Relaxed surfaces of Sn2TeSe (Pmc21)

Miller indices refer to the conventional cell with roughly a = 4.3 Å, b = 4.6 Å, c = 11.9 Å. A slab's termination, or an adsorbate's site, needn't be the most stable one. Unless it was free, the lattice is the bulk crystal's, which may come from another functional.

A (001) slab (2 Se, 4 Sn and 2 Te atoms), relaxed in r2SCAN+rVV10 with the first 4 atoms held:
8
Lattice="4.2628 0 0 0 4.725 0 0 0 23.338" pbc="T T F"
Te 0 1.161 10.065
Sn 2.131 3.199 10.266
Sn 0 4.202 13.072
Se 2.131 1.236 13.485
Sn 0 0.579 7.209
Se 2.131 3.522 7.546
Te 0 3.587 15.965
Sn 2.131 1.527 16.171

A (010) slab (6 Se, 12 Sn and 6 Te atoms), relaxed in r2SCAN+rVV10:
24
Lattice="4.2628 0 0 0 11.8648 0 0 0 29.5017" pbc="T T F"
Sn 0 10.933 7.536
Te 0 1.752 8.66
Se 2.131 10.11 9.113
Sn 2.131 7.351 9.152
Sn 2.131 1.374 10.663
Se 2.131 4.068 11.084
Te 0 7.468 11.137
Sn 0 10.457 11.87
Sn 0 4.458 12.83
Te 0 1.545 13.553
Se 2.131 9.974 13.597
Sn 2.131 7.264 13.949
Sn 2.131 1.332 15.553
Se 2.131 4.041 15.905
Te 0 7.477 15.949
Sn 0 10.391 16.671
Sn 0 4.525 17.632
Te 0 1.535 18.364
Se 2.131 10 18.418
Sn 2.131 7.306 18.839
Sn 2.131 1.419 20.35
Se 2.131 4.178 20.389
Te 0 7.684 20.842
Sn 0 5.001 21.966

A (112) slab (8 Se, 16 Sn and 8 Te atoms), relaxed in r2SCAN+rVV10 with the first 12 atoms held:
32
Lattice="6.3637 0 0 -0.6527 13.4478 0 0 0 25.1919" pbc="T T F"
Sn 3.897 4.797 10.713
Te 6.154 1.184 11.095
Se 1.163 4.971 11.264
Sn 3.213 1.259 11.381
Sn 0.948 7.456 12.37
Te 4.37 7.176 12.467
Se -0.51 10.915 12.725
Sn 3.12 10.361 12.887
Sn 1.041 3.307 13.506
Te 2.646 13.142 13.887
Se 4.671 3.481 14.057
Sn -0.295 13.217 14.173
Se 6.095 0.088 7.318
Sn 2.677 13.369 7.44
Te 2.913 2.652 8.279
Sn -0.015 2.49 8.469
Se 4.313 6.393 8.523
Sn 0.657 5.936 8.577
Te 1.151 8.638 9.544
Sn -0.429 12.057 9.706
Sn 4.111 8.719 9.911
Se 2.336 12.364 9.989
Sn -0.026 9.327 15.047
Te 1.478 5.784 15.151
Sn 4.531 5.796 15.498
Se 2.728 9.52 15.461
Sn 4.331 1.945 16.342
Se 1.614 1.988 16.41
Sn 2.981 11.963 16.632
Te -0.455 11.657 16.739
Sn 1.332 4.268 17.713
Te 4.727 4.266 18.058

A (012) slab (6 Se, 12 Sn and 6 Te atoms), relaxed in r2SCAN+rVV10 with the first 8 atoms held:
24
Lattice="4.2628 0 0 0 15.1682 0 0 0 23.8615" pbc="T T F"
Te 0 10.828 10.836
Se 2.131 14.243 11.092
Sn 2.131 3.313 11.246
Sn 0 7.425 11.392
Sn 0 0.494 12.211
Sn 2.131 11.94 12.556
Te 0 4.741 12.716
Se 2.131 8.198 13.026
Te 0 7.903 6.936
Se 2.131 11.165 7.316
Sn 0 5.021 7.692
Sn 2.131 15.115 8.416
Sn 0 12.464 8.458
Sn 2.131 8.794 8.72
Te 0 1.843 8.955
Se 2.131 5.399 9.448
Te 0 13.674 14.396
Se 2.131 1.803 14.579
Sn 2.131 6.398 15.086
Sn 0 10.28 15.067
Sn 0 3.339 15.341
Sn 2.131 13.835 16.393
Te 0 7.749 16.558
Se 2.131 11.122 16.656
